Relaxed surfaces of ZnTi3N2 (P63/mmc)

Miller indices refer to the conventional cell with roughly a = 3.0 Å, c = 18.3 Å. A slab's termination, or an adsorbate's site, needn't be the most stable one. Unless it was free, the lattice is the bulk crystal's, which may come from another functional.

A (10-10) slab (16 N, 24 Ti and 8 Zn atoms), relaxed in r2SCAN:
48
Lattice="3.0236 0 0 0 17.9776 0 0 0 27.7928" pbc="T T F"
Ti 1.512 2.231 8.488
Ti 1.512 6.758 8.488
Zn 0 4.494 8.569
N 0 1.041 9.067
N 0 7.947 9.067
Ti 1.512 9.019 10.095
Ti 1.512 17.947 10.095
Zn 1.512 4.494 10.617
Ti 0 2.274 10.835
Ti 0 6.714 10.835
N 0 10.336 10.843
N 0 16.63 10.843
N 1.512 1.156 11.726
N 1.512 7.833 11.726
Ti 1.512 11.301 11.749
Ti 1.512 15.665 11.749
Ti 0 9 12.626
Ti 0 17.967 12.626
Zn 0 4.494 12.738
Zn 0 13.483 12.694
Ti 1.512 2.309 13.391
Ti 1.512 6.68 13.391
N 1.512 10.257 13.458
N 1.512 16.709 13.458
N 0 1.269 14.334
N 0 7.72 14.334
Ti 0 11.298 14.402
Ti 0 15.669 14.402
Zn 1.512 4.494 15.098
Zn 1.512 13.483 15.055
Ti 1.512 0.011 15.167
Ti 1.512 8.978 15.167
Ti 0 2.313 16.044
Ti 0 6.676 16.044
N 0 10.145 16.066
N 0 16.822 16.066
N 1.512 1.347 16.949
N 1.512 7.641 16.949
Ti 1.512 11.263 16.958
Ti 1.512 15.703 16.958
Zn 0 13.483 17.176
Ti 0 0.03 17.698
Ti 0 8.959 17.698
N 1.512 10.03 18.725
N 1.512 16.936 18.725
Zn 1.512 13.483 19.223
Ti 0 11.22 19.305
Ti 0 15.747 19.305

A (10-10) slab with H added as an adsorbate (1 H, 32 N, 48 Ti and 16 Zn atoms), relaxed in r2SCAN with the first 48 atoms held:
97
Lattice="6.0473 0 0 0 17.9776 0 0 0 27.7928" pbc="T T F"
Ti 1.512 2.231 7.238
Ti 4.535 2.231 7.238
Ti 1.512 6.758 7.238
Ti 4.535 6.758 7.238
Zn 0 4.494 7.319
Zn 3.024 4.494 7.319
N 0 1.041 7.817
N 3.024 1.041 7.817
N 0 7.947 7.817
N 3.024 7.947 7.817
Ti 1.512 9.019 8.845
Ti 4.535 9.019 8.845
Ti 1.512 17.947 8.845
Ti 4.535 17.947 8.845
Zn 1.512 4.494 9.367
Zn 4.535 4.494 9.367
Ti 0 2.274 9.585
Ti 3.024 2.274 9.585
Ti 0 6.714 9.585
Ti 3.024 6.714 9.585
N 0 10.336 9.593
N 3.024 10.336 9.593
N 0 16.63 9.593
N 3.024 16.63 9.593
N 1.512 1.156 10.476
N 4.535 1.156 10.476
N 1.512 7.833 10.476
N 4.535 7.833 10.476
Ti 1.512 11.301 10.499
Ti 4.535 11.301 10.499
Ti 1.512 15.665 10.499
Ti 4.535 15.665 10.499
Ti 0 9 11.376
Ti 3.024 9 11.376
Zn 0 13.483 11.444
Zn 3.024 13.483 11.444
Ti 0 17.967 11.376
Ti 3.024 17.967 11.376
Zn 0 4.494 11.488
Zn 3.024 4.494 11.488
Ti 1.512 2.309 12.141
Ti 4.535 2.309 12.141
Ti 1.512 6.68 12.141
Ti 4.535 6.68 12.141
N 1.512 10.257 12.208
N 4.535 10.257 12.208
N 1.512 16.709 12.208
N 4.535 16.709 12.208
N 0 1.269 13.083
N 3.025 1.268 13.081
N 0 7.72 13.086
N 3.024 7.72 13.084
Ti 6.046 11.273 13.14
Ti 3.025 11.319 13.163
Ti 0 15.696 13.158
Ti 3.024 15.652 13.176
Zn 1.403 13.481 13.725
Zn 1.51 4.498 13.848
Zn 4.539 4.498 13.846
Zn 4.644 13.485 13.77
Ti 1.515 0.015 13.917
Ti 4.534 0.014 13.916
Ti 1.514 8.978 13.915
Ti 4.534 8.978 13.915
Ti 0.002 2.323 14.786
Ti 3.025 2.325 14.783
Ti 0 6.677 14.797
Ti 3.023 6.673 14.793
N 3.024 10.141 14.818
N 6.046 10.148 14.817
N 0.004 16.826 14.835
N 3.024 16.83 14.835
Zn 2.984 13.496 15.634
N 1.514 1.364 15.694
N 4.537 1.364 15.687
N 1.512 7.644 15.698
N 4.534 7.643 15.698
Ti 1.512 11.271 15.71
Ti 4.535 11.277 15.706
Ti 1.517 15.719 15.737
Ti 4.536 15.71 15.736
Zn 0.038 13.504 15.988
Ti 3.021 0.048 16.445
Ti 3.025 8.955 16.438
Ti 0.011 0.04 16.453
Ti 6.045 8.966 16.45
N 4.545 17.005 17.42
N 1.503 10.035 17.473
N 4.543 10.032 17.474
N 1.509 16.946 17.505
Zn 4.358 13.493 17.789
Zn 1.665 13.514 17.893
Ti 6.047 11.281 18.011
Ti 3.021 11.163 18.087
Ti 5.984 15.762 18.117
Ti 3.108 15.848 18.172
H 4.567 15.49 19.372

A (10-10) slab with H added as an adsorbate (1 H, 32 N, 48 Ti and 16 Zn atoms), relaxed in r2SCAN with the first 48 atoms held:
97
Lattice="6.0473 0 0 0 17.9776 0 0 0 27.7928" pbc="T T F"
Ti 1.512 2.231 7.238
Ti 4.535 2.231 7.238
Ti 1.512 6.758 7.238
Ti 4.535 6.758 7.238
Zn 0 4.494 7.319
Zn 3.024 4.494 7.319
N 0 1.041 7.817
N 3.024 1.041 7.817
N 0 7.947 7.817
N 3.024 7.947 7.817
Ti 1.512 9.019 8.845
Ti 4.535 9.019 8.845
Ti 1.512 17.947 8.845
Ti 4.535 17.947 8.845
Zn 1.512 4.494 9.367
Zn 4.535 4.494 9.367
Ti 0 2.274 9.585
Ti 3.024 2.274 9.585
Ti 0 6.714 9.585
Ti 3.024 6.714 9.585
N 0 10.336 9.593
N 3.024 10.336 9.593
N 0 16.63 9.593
N 3.024 16.63 9.593
N 1.512 1.156 10.476
N 4.535 1.156 10.476
N 1.512 7.833 10.476
N 4.535 7.833 10.476
Ti 1.512 11.301 10.499
Ti 4.535 11.301 10.499
Ti 1.512 15.665 10.499
Ti 4.535 15.665 10.499
Ti 0 9 11.376
Ti 3.024 9 11.376
Zn 0 13.483 11.444
Zn 3.024 13.483 11.444
Ti 0 17.967 11.376
Ti 3.024 17.967 11.376
Zn 0 4.494 11.488
Zn 3.024 4.494 11.488
Ti 1.512 2.309 12.141
Ti 4.535 2.309 12.141
Ti 1.512 6.68 12.141
Ti 4.535 6.68 12.141
N 1.512 10.257 12.208
N 4.535 10.257 12.208
N 1.512 16.709 12.208
N 4.535 16.709 12.208
N 3.026 1.266 13.082
N 6.045 1.266 13.082
N 3.024 7.725 13.081
N 6.046 7.725 13.081
Ti 3.025 15.658 13.137
Ti 6.046 15.658 13.137
Ti 3.026 11.305 13.152
Ti 6.045 11.305 13.152
Ti 1.512 0.009 13.91
Ti 4.535 -0.001 13.918
Zn 1.512 4.492 13.852
Zn 4.535 4.493 13.852
Ti 1.512 8.979 13.911
Ti 4.535 8.985 13.918
Zn 1.512 13.482 13.912
Zn 4.535 13.483 13.925
Ti 0.001 2.307 14.793
Ti 3.023 2.307 14.793
Ti 0 6.676 14.787
Ti 3.023 6.676 14.787
N 3.032 10.16 14.822
N 6.039 10.16 14.822
N 3.033 16.801 14.809
N 6.038 16.801 14.809
N 1.512 1.339 15.694
N 4.535 1.34 15.693
N 1.512 7.64 15.687
N 4.535 7.637 15.688
Ti 1.512 11.249 15.71
Ti 1.512 15.722 15.677
Ti 4.535 15.66 15.733
Ti 4.535 11.292 15.752
Zn 0.094 13.476 16.195
Zn 2.93 13.476 16.195
Ti 3.032 0.018 16.444
Ti 6.039 0.018 16.444
Ti 3.035 8.96 16.444
Ti 6.036 8.96 16.444
N 1.512 10.003 17.427
N 4.535 10.012 17.496
N 1.512 16.919 17.45
N 4.535 16.94 17.489
Ti 0.034 11.186 18.103
Ti 2.99 11.186 18.103
Zn 4.535 13.474 18.144
Ti 0.008 15.749 18.068
Ti 3.015 15.749 18.068
Zn 1.512 13.536 18.455
H 1.512 11.839 19.23

A (10-10) slab with S added as an adsorbate (32 N, 1 S, 48 Ti and 16 Zn atoms), relaxed in r2SCAN with the first 48 atoms held:
97
Lattice="6.0473 0 0 0 17.9776 0 0 0 27.7928" pbc="T T F"
Ti 1.512 2.231 7.238
Ti 4.535 2.231 7.238
Ti 1.512 6.758 7.238
Ti 4.535 6.758 7.238
Zn 0 4.494 7.319
Zn 3.024 4.494 7.319
N 0 1.041 7.817
N 3.024 1.041 7.817
N 0 7.947 7.817
N 3.024 7.947 7.817
Ti 1.512 9.019 8.845
Ti 4.535 9.019 8.845
Ti 1.512 17.947 8.845
Ti 4.535 17.947 8.845
Zn 1.512 4.494 9.367
Zn 4.535 4.494 9.367
Ti 0 2.274 9.585
Ti 3.024 2.274 9.585
Ti 0 6.714 9.585
Ti 3.024 6.714 9.585
N 0 10.336 9.593
N 3.024 10.336 9.593
N 0 16.63 9.593
N 3.024 16.63 9.593
N 1.512 1.156 10.476
N 4.535 1.156 10.476
N 1.512 7.833 10.476
N 4.535 7.833 10.476
Ti 1.512 11.301 10.499
Ti 4.535 11.301 10.499
Ti 1.512 15.665 10.499
Ti 4.535 15.665 10.499
Ti 0 9 11.376
Ti 3.024 9 11.376
Zn 0 13.483 11.444
Zn 3.024 13.483 11.444
Ti 0 17.967 11.376
Ti 3.024 17.967 11.376
Zn 0 4.494 11.488
Zn 3.024 4.494 11.488
Ti 1.512 2.309 12.141
Ti 4.535 2.309 12.141
Ti 1.512 6.68 12.141
Ti 4.535 6.68 12.141
N 1.512 10.257 12.208
N 4.535 10.257 12.208
N 1.512 16.709 12.208
N 4.535 16.709 12.208
N 0.002 1.261 13.086
N 3.022 1.261 13.086
N 0.002 7.729 13.084
N 3.022 7.729 13.084
Ti 0.003 11.308 13.143
Ti 3.02 11.308 13.143
Ti 0.003 15.654 13.132
Ti 3.021 15.654 13.132
Zn 1.512 4.493 13.857
Zn 4.535 4.494 13.861
Ti 1.512 8.999 13.929
Ti 4.535 8.988 13.914
Zn 1.512 13.478 13.949
Ti 1.512 17.963 13.925
Ti 4.535 17.974 13.913
Zn 4.536 13.486 13.956
Ti 3.024 2.293 14.799
Ti 6.046 2.293 14.799
Ti 0.001 6.691 14.792
Ti 3.023 6.691 14.792
N 0.015 10.187 14.828
N 3.009 10.187 14.828
N 0.013 16.781 14.814
N 3.011 16.781 14.814
N 1.512 1.327 15.695
N 4.535 1.324 15.696
N 1.512 7.648 15.698
N 4.535 7.657 15.69
Ti 4.535 11.247 15.681
Ti 1.512 15.622 15.732
Ti 4.535 15.704 15.669
Ti 1.512 11.318 15.758
Ti 0.009 0 16.444
Ti 3.014 0 16.444
Ti 0.014 8.981 16.449
Ti 3.009 8.981 16.449
Zn 3.219 13.457 16.397
Zn 5.852 13.457 16.397
N 4.535 10.052 17.371
N 4.536 16.899 17.436
N 1.512 10.014 17.532
N 1.512 16.919 17.485
Ti 3.041 15.743 18.087
Ti 6.03 15.742 18.087
Ti 3.059 11.154 18.2
Ti 6.012 11.155 18.2
Zn 1.512 13.475 18.198
Zn 4.534 13.705 19.029
S 4.535 11.6 20.038

A (10-10) slab with S added as an adsorbate (32 N, 1 S, 48 Ti and 16 Zn atoms), relaxed in r2SCAN with the first 48 atoms held:
97
Lattice="6.0473 0 0 0 17.9776 0 0 0 27.7928" pbc="T T F"
Ti 1.512 2.231 7.238
Ti 4.535 2.231 7.238
Ti 1.512 6.758 7.238
Ti 4.535 6.758 7.238
Zn 0 4.494 7.319
Zn 3.024 4.494 7.319
N 0 1.041 7.817
N 3.024 1.041 7.817
N 0 7.947 7.817
N 3.024 7.947 7.817
Ti 1.512 9.019 8.845
Ti 4.535 9.019 8.845
Ti 1.512 17.947 8.845
Ti 4.535 17.947 8.845
Zn 1.512 4.494 9.367
Zn 4.535 4.494 9.367
Ti 0 2.274 9.585
Ti 3.024 2.274 9.585
Ti 0 6.714 9.585
Ti 3.024 6.714 9.585
N 0 10.336 9.593
N 3.024 10.336 9.593
N 0 16.63 9.593
N 3.024 16.63 9.593
N 1.512 1.156 10.476
N 4.535 1.156 10.476
N 1.512 7.833 10.476
N 4.535 7.833 10.476
Ti 1.512 11.301 10.499
Ti 4.535 11.301 10.499
Ti 1.512 15.665 10.499
Ti 4.535 15.665 10.499
Ti 0 9 11.376
Ti 3.024 9 11.376
Zn 0 13.483 11.444
Zn 3.024 13.483 11.444
Ti 0 17.967 11.376
Ti 3.024 17.967 11.376
Zn 0 4.494 11.488
Zn 3.024 4.494 11.488
Ti 1.512 2.309 12.141
Ti 4.535 2.309 12.141
Ti 1.512 6.68 12.141
Ti 4.535 6.68 12.141
N 1.512 10.257 12.208
N 4.535 10.257 12.208
N 1.512 16.709 12.208
N 4.535 16.709 12.208
N 0 1.268 13.086
N 3.024 1.267 13.083
N 3.022 7.72 13.081
N 6.046 7.721 13.083
Ti 6.045 11.262 13.148
Ti 0.003 15.705 13.145
Ti 3.025 11.323 13.176
Ti 3.022 15.642 13.176
Zn 4.685 13.486 13.742
Zn 1.507 4.494 13.845
Zn 4.538 4.494 13.845
Zn 1.359 13.483 13.77
Ti 1.515 0.012 13.915
Ti 4.534 0.012 13.915
Ti 1.512 8.98 13.919
Ti 4.531 8.976 13.92
Ti 0 2.317 14.79
Ti 3.024 2.323 14.786
Ti 3.022 6.665 14.784
Ti 6.044 6.671 14.787
N 3.021 10.138 14.839
N 6.042 10.148 14.837
N 0.004 16.812 14.826
N 3.022 16.822 14.828
Zn 3.036 13.458 15.566
N 1.513 1.353 15.69
N 4.535 1.352 15.689
N 1.509 7.628 15.688
N 4.53 7.624 15.694
Ti 4.529 11.242 15.726
Ti 1.511 11.258 15.722
Ti 1.514 15.668 15.743
Ti 4.536 15.682 15.723
Zn 0.001 13.441 16.091
Ti 0.003 0.033 16.441
Ti 3.023 0.049 16.425
Ti 3.029 8.942 16.45
Ti 6.027 8.952 16.459
N 1.496 9.993 17.414
N 4.53 9.985 17.517
N 1.502 16.954 17.481
N 4.547 16.966 17.466
Zn 4.297 13.484 17.817
Zn 1.734 13.508 17.913
Ti 6.025 15.722 18.03
Ti 0.029 11.189 18.14
Ti 3.045 15.875 18.127
Ti 2.948 11.07 18.23
S 1.435 11.935 19.866

A (10-10) slab (32 N, 48 Ti and 16 Zn atoms), relaxed in r2SCAN with the first 48 atoms held:
96
Lattice="6.0473 0 0 0 17.9776 0 0 0 27.7928" pbc="T T F"
Ti 1.512 2.231 7.238
Ti 4.535 2.231 7.238
Ti 1.512 6.758 7.238
Ti 4.535 6.758 7.238
Zn 0 4.494 7.319
Zn 3.024 4.494 7.319
N 0 1.041 7.817
N 3.024 1.041 7.817
N 0 7.947 7.817
N 3.024 7.947 7.817
Ti 1.512 9.019 8.845
Ti 4.535 9.019 8.845
Ti 1.512 17.947 8.845
Ti 4.535 17.947 8.845
Zn 1.512 4.494 9.367
Zn 4.535 4.494 9.367
Ti 0 2.274 9.585
Ti 3.024 2.274 9.585
Ti 0 6.714 9.585
Ti 3.024 6.714 9.585
N 0 10.336 9.593
N 3.024 10.336 9.593
N 0 16.63 9.593
N 3.024 16.63 9.593
N 1.512 1.156 10.476
N 4.535 1.156 10.476
N 1.512 7.833 10.476
N 4.535 7.833 10.476
Ti 1.512 11.301 10.499
Ti 4.535 11.301 10.499
Ti 1.512 15.665 10.499
Ti 4.535 15.665 10.499
Ti 0 9 11.376
Ti 3.024 9 11.376
Zn 0 13.483 11.444
Zn 3.024 13.483 11.444
Ti 0 17.967 11.376
Ti 3.024 17.967 11.376
Zn 0 4.494 11.488
Zn 3.024 4.494 11.488
Ti 1.512 2.309 12.141
Ti 4.535 2.309 12.141
Ti 1.512 6.68 12.141
Ti 4.535 6.68 12.141
N 1.512 10.257 12.208
N 4.535 10.257 12.208
N 1.512 16.709 12.208
N 4.535 16.709 12.208
N 0 1.269 13.085
N 3.024 1.269 13.085
N 0 7.72 13.085
N 3.024 7.72 13.085
Ti 0 11.298 13.153
Ti 3.024 11.298 13.153
Ti 0 15.669 13.153
Ti 3.024 15.669 13.153
Zn 1.512 13.483 13.803
Zn 4.536 13.483 13.804
Ti 1.512 0.011 13.917
Ti 4.535 0.011 13.917
Zn 1.512 4.494 13.851
Zn 4.535 4.494 13.851
Ti 1.512 8.978 13.917
Ti 4.535 8.977 13.917
Ti 0 2.314 14.794
Ti 3.024 2.314 14.794
Ti 0 6.675 14.793
Ti 3.024 6.674 14.793
N 0 10.144 14.817
N 3.023 10.144 14.817
N 0 16.823 14.817
N 3.023 16.823 14.817
N 1.512 1.349 15.698
N 4.535 1.348 15.698
N 1.512 7.64 15.698
N 4.535 7.64 15.698
Ti 1.512 11.263 15.711
Ti 4.535 11.263 15.71
Ti 1.512 15.703 15.712
Ti 4.535 15.703 15.71
Zn 0 13.483 15.925
Zn 3.023 13.483 15.925
Ti 0 0.031 16.448
Ti 3.024 0.031 16.448
Ti 0 8.958 16.448
Ti 3.023 8.957 16.448
N 1.512 10.028 17.476
N 4.535 10.029 17.475
N 1.512 16.938 17.476
N 4.536 16.937 17.475
Zn 1.512 13.483 17.974
Zn 4.534 13.483 17.972
Ti 0 11.219 18.055
Ti 3.024 11.219 18.055
Ti 0 15.747 18.055
Ti 3.024 15.747 18.055

A (0001) slab (4 N, 6 Ti and 2 Zn atoms), relaxed in r2SCAN with the first 5 atoms held:
12
Lattice="3.0236 0 0 -1.5118 2.6186 0 0 0 30.4856" pbc="T T F"
Ti 0 0 11.844
N 0 1.746 13.102
Ti 1.512 0.873 14.147
Zn 0 0 16.339
Ti 1.512 0.873 18.531
Zn 0 0 7.423
Ti 0 1.746 9.529
N 1.512 0.873 10.59
N 0 1.746 19.581
Ti 0 0 20.831
N 1.512 0.873 22.101
Ti 0 1.746 23.123

A (10-11) slab (16 N, 24 Ti and 8 Zn atoms), relaxed in r2SCAN with the first 21 atoms held:
48
Lattice="3.0236 0 0 1.5118 18.1673 0 0 0 27.772" pbc="T T F"
N 3.024 9.636 11.634
Ti 1.512 17.412 11.885
N 1.512 7.022 12.135
Zn 3.024 3.693 12.532
Ti 1.512 10.544 12.648
N 3.024 16.042 12.567
Ti 1.512 1.398 13.08
Ti 3.024 8.14 13.18
Ti 1.512 14.882 13.28
Ti 1.512 5.736 13.712
N 3.024 0.238 13.793
Zn 3.024 12.588 13.828
N 1.512 9.259 14.225
Ti 3.024 17.035 14.476
N 3.024 6.644 14.726
Zn 1.512 3.315 15.124
Ti 3.024 10.167 15.24
N 1.512 15.665 15.158
Ti 3.024 1.02 15.671
Ti 1.512 7.763 15.771
Ti 3.024 14.505 15.871
Ti 1.512 2.053 8.111
Zn 3.024 4.291 8.323
N 3.024 0.815 8.535
Ti 1.512 6.499 8.752
Ti 3.024 17.776 9.401
N 3.024 7.567 9.521
N 1.512 16.365 9.932
Zn 1.512 3.992 10.347
Ti 3.024 1.76 10.475
Ti 1.512 8.477 10.696
Ti 3.024 15.29 10.686
Ti 3.024 6.097 11.098
N 1.512 0.558 11.217
Zn 1.512 13.045 11.437
Ti 3.024 5.39 16.326
Zn 1.512 12.216 16.34
N 3.024 18.089 16.41
N 3.024 8.85 16.784
Ti 1.512 16.659 16.954
N 1.512 6.226 17.348
Ti 1.512 9.836 17.824
N 3.024 15.45 17.81
Ti 3.024 7.447 18.253
Ti 1.512 14.221 18.292
Zn 3.024 11.976 18.802
N 1.512 8.373 19.429
Ti 3.024 9.465 20.084

A (20-21) slab (32 N, 48 Ti and 16 Zn atoms), relaxed in r2SCAN with the first 50 atoms held:
96
Lattice="3.0236 0 0 1.5118 36.0505 0 0 0 28.6871" pbc="T T F"
N 1.512 18.867 11.744
Ti 3.024 8.585 11.87
N 3.024 34.353 11.996
Zn 3.024 13.067 12.196
N 1.512 25.324 12.214
Ti 1.512 1.853 12.255
Ti 3.024 17.55 12.523
Ti 1.512 28.875 12.472
Ti 1.512 6.225 12.573
N 1.512 9.775 12.832
Zn 3.024 22.032 12.849
Ti 1.512 33.247 12.791
N 3.024 0.747 13.049
Ti 3.024 26.515 13.176
N 1.512 16.232 13.302
N 3.024 7.204 13.52
Zn 3.024 30.997 13.502
Ti 1.512 19.783 13.561
Ti 3.024 10.754 13.778
Ti 3.024 35.48 13.829
Ti 1.512 24.155 13.879
Ti 3.024 15.127 14.097
N 1.512 27.705 14.138
Zn 1.512 3.912 14.155
N 3.024 18.677 14.355
Ti 1.512 8.394 14.482
N 1.512 34.162 14.608
Zn 1.512 12.877 14.808
N 3.024 25.134 14.826
Ti 3.024 1.662 14.866
Ti 1.512 17.36 15.135
Ti 3.024 28.684 15.084
Ti 3.024 6.035 15.185
N 3.024 9.585 15.443
Ti 3.024 33.057 15.403
Zn 1.512 21.842 15.461
N 1.512 0.557 15.661
Ti 1.512 26.325 15.787
N 3.024 16.042 15.914
N 1.512 7.014 16.131
Zn 1.512 30.807 16.114
Ti 3.024 19.592 16.172
Ti 1.512 10.564 16.39
Ti 1.512 35.29 16.44
Ti 3.024 23.965 16.491
Ti 1.512 14.936 16.708
N 3.024 27.515 16.749
Zn 3.024 3.722 16.767
N 1.512 18.487 16.967
Ti 3.024 8.204 17.093
Ti 1.512 6.58 7.688
N 3.024 7.714 8.263
Ti 1.512 20.098 8.547
Zn 3.024 22.353 8.589
Ti 1.512 24.59 8.875
Zn 1.512 4.171 9.14
N 3.024 18.892 9.067
Ti 1.512 8.721 9.372
N 3.024 25.707 9.569
Ti 3.024 1.974 9.814
Ti 3.024 6.369 9.969
Ti 1.512 17.756 10.021
N 3.024 10.003 10.185
N 1.512 0.787 10.38
Zn 1.512 22.197 10.63
N 3.024 16.379 10.655
Ti 1.512 26.69 10.682
N 1.512 7.427 10.938
Ti 3.024 19.987 10.925
Ti 1.512 10.909 11.144
Ti 3.024 24.341 11.239
Ti 1.512 35.695 11.33
Ti 1.512 15.347 11.476
N 3.024 27.961 11.511
Zn 3.024 4.103 11.622
Zn 3.024 12.716 17.017
N 3.024 34.028 17.201
Ti 1.512 1.446 17.493
N 1.512 24.879 17.452
Ti 3.024 17.153 17.625
Ti 1.512 28.502 17.723
Ti 1.512 32.878 18.025
N 1.512 9.226 18.135
N 3.024 0.417 18.312
Ti 3.024 26.151 18.281
Zn 3.024 30.661 18.311
N 1.512 16.016 18.583
Ti 3.024 10.365 18.796
Ti 3.024 35.098 18.944
Zn 1.512 12.582 19.06
Ti 3.024 14.816 19.102
N 1.512 27.136 19.393
N 1.512 33.957 19.894
Ti 3.024 28.257 20.083
Zn 1.512 30.496 20.349
Ti 3.024 32.749 20.402

A (10-12) slab (20 N, 30 Ti and 10 Zn atoms), relaxed in r2SCAN:
60
Lattice="3.0236 0 0 0 18.7249 0 0 0 29.3962" pbc="T T F"
Ti 1.512 5.868 7.679
N 0 6.875 8.454
Zn 1.512 3.313 8.68
Ti 0 1.065 8.786
N 1.512 18.523 9.104
Ti 1.512 7.655 9.721
Ti 0 17.224 9.798
Ti 0 5.275 9.922
N 1.512 15.749 10.135
Ti 0 14.582 10.726
N 0 8.733 10.772
Zn 0 2.777 11.056
N 1.512 6.127 11.06
Zn 1.512 12.239 11.144
Ti 1.512 0.495 11.151
N 0 17.927 11.715
Ti 1.512 9.534 11.809
Ti 0 7.083 12.212
Ti 1.512 16.522 12.223
Ti 1.512 4.636 12.437
N 0 15.082 12.678
N 1.512 8.106 13.313
Ti 1.512 13.828 13.257
Zn 0 11.458 13.352
Zn 1.512 2.092 13.494
N 0 5.427 13.556
Ti 0 18.506 13.657
N 1.512 17.234 14.208
Ti 0 8.909 14.424
Ti 1.512 6.433 14.698
Ti 0 15.795 14.698
Ti 0 3.957 14.972
N 1.512 14.356 15.188
Ti 0 13.085 15.74
N 0 7.439 15.84
Zn 1.512 10.774 15.903
Zn 0 1.408 16.044
N 1.512 4.76 16.083
Ti 1.512 17.763 16.139
N 0 16.509 16.718
Ti 1.512 8.23 16.959
Ti 0 5.783 17.184
Ti 1.512 15.069 17.173
Ti 1.512 3.331 17.587
N 0 13.663 17.681
Ti 1.512 12.371 18.245
Zn 1.512 0.627 18.252
N 1.512 6.739 18.336
Zn 0 10.089 18.34
N 0 4.133 18.625
Ti 0 17.009 18.67
N 1.512 15.842 19.262
Ti 0 7.591 19.475
Ti 0 14.367 19.598
Ti 1.512 5.21 19.675
N 1.512 13.068 20.292
Ti 0 11.801 20.61
Zn 1.512 9.552 20.716
N 0 5.991 20.942
Ti 1.512 6.998 21.718

A (20-23) slab (36 N, 54 Ti and 18 Zn atoms), relaxed in r2SCAN with the first 57 atoms held:
108
Lattice="3.0236 0 0 1.5118 36.8034 0 0 0 29.3682" pbc="T T F"
Ti 1.512 10.099 11.744
Zn 3.024 30.736 11.785
N 1.512 27.387 11.947
N 3.024 15.59 12.05
Ti 3.024 7.664 12.105
N 1.512 36.541 12.16
N 3.024 24.744 12.263
Zn 1.512 21.395 12.425
Ti 1.512 5.228 12.466
Ti 1.512 14.382 12.68
Ti 3.024 35.127 12.745
Ti 3.024 19.067 12.81
Ti 3.024 28.222 13.023
Zn 3.024 12.055 13.064
N 1.512 8.706 13.226
N 1.512 33.712 13.329
N 1.512 17.86 13.439
Ti 1.512 25.786 13.384
N 3.024 6.063 13.542
Zn 1.512 2.714 13.704
Ti 3.024 23.35 13.746
Ti 3.024 16.445 14.024
Ti 3.024 32.505 13.959
Ti 3.024 0.386 14.089
Ti 3.024 9.541 14.302
Zn 1.512 30.177 14.344
N 3.024 26.828 14.505
N 1.512 15.031 14.608
Ti 1.512 7.105 14.663
N 3.024 35.982 14.719
N 1.512 24.185 14.821
Ti 3.024 4.669 15.025
Zn 3.024 20.836 14.983
Ti 3.024 13.823 15.238
Ti 1.512 34.568 15.303
Ti 1.512 18.508 15.368
Zn 1.512 11.496 15.623
Ti 1.512 27.663 15.581
N 3.024 8.147 15.784
Ti 3.024 25.227 15.942
N 3.024 33.153 15.887
N 3.024 17.301 15.998
N 1.512 5.504 16.1
Zn 3.024 2.155 16.262
Ti 1.512 22.791 16.304
Ti 1.512 31.946 16.517
Ti 1.512 15.887 16.582
Ti 3.024 36.631 16.647
Ti 1.512 8.982 16.86
Zn 3.024 29.618 16.902
N 1.512 26.269 17.064
Ti 3.024 6.546 17.222
N 3.024 14.472 17.166
N 1.512 35.423 17.277
N 3.024 23.626 17.38
Zn 1.512 20.277 17.541
Ti 1.512 4.11 17.583
Ti 1.512 6.312 7.681
N 3.024 7.349 8.419
Zn 1.512 3.707 8.773
Ti 3.024 24.421 8.933
Ti 3.024 1.429 9.126
N 1.512 0.181 9.526
Ti 1.512 8.183 9.663
N 1.512 25.451 9.685
Ti 3.024 5.767 9.908
Zn 3.024 21.803 10.004
Ti 1.512 35.718 10.294
Ti 1.512 19.53 10.397
N 3.024 9.329 10.663
N 3.024 34.255 10.722
N 3.024 18.278 10.8
Ti 3.024 26.284 10.932
N 1.512 6.661 11.02
Zn 3.024 3.286 11.202
Ti 1.512 23.859 11.161
Ti 1.512 33.117 11.379
Ti 1.512 0.985 11.534
Ti 1.512 17.014 11.581
Ti 1.512 13.232 17.799
Ti 3.024 34.018 17.83
Ti 3.024 17.897 17.946
Zn 3.024 10.931 18.117
Ti 3.024 27.119 18.166
N 1.512 7.554 18.305
Ti 1.512 24.714 18.397
N 1.512 32.658 18.428
Zn 1.512 1.53 18.619
N 3.024 4.945 18.643
N 1.512 16.762 18.603
Ti 3.024 15.299 19.032
Zn 1.512 29.165 19.065
Ti 3.024 31.401 19.08
Ti 1.512 36.041 19.204
Ti 3.024 8.459 19.415
N 3.024 25.54 19.633
Ti 1.512 6.045 19.669
N 1.512 14.037 19.804
N 3.024 34.912 19.874
Ti 3.024 12.785 20.201
Ti 1.512 33.469 20.305
Ti 1.512 26.549 20.477
Zn 1.512 10.514 20.552
N 3.024 6.882 20.908
Zn 3.024 28.722 21.063
N 3.024 32.207 21.083
Ti 1.512 30.943 21.424
Ti 1.512 7.92 21.647
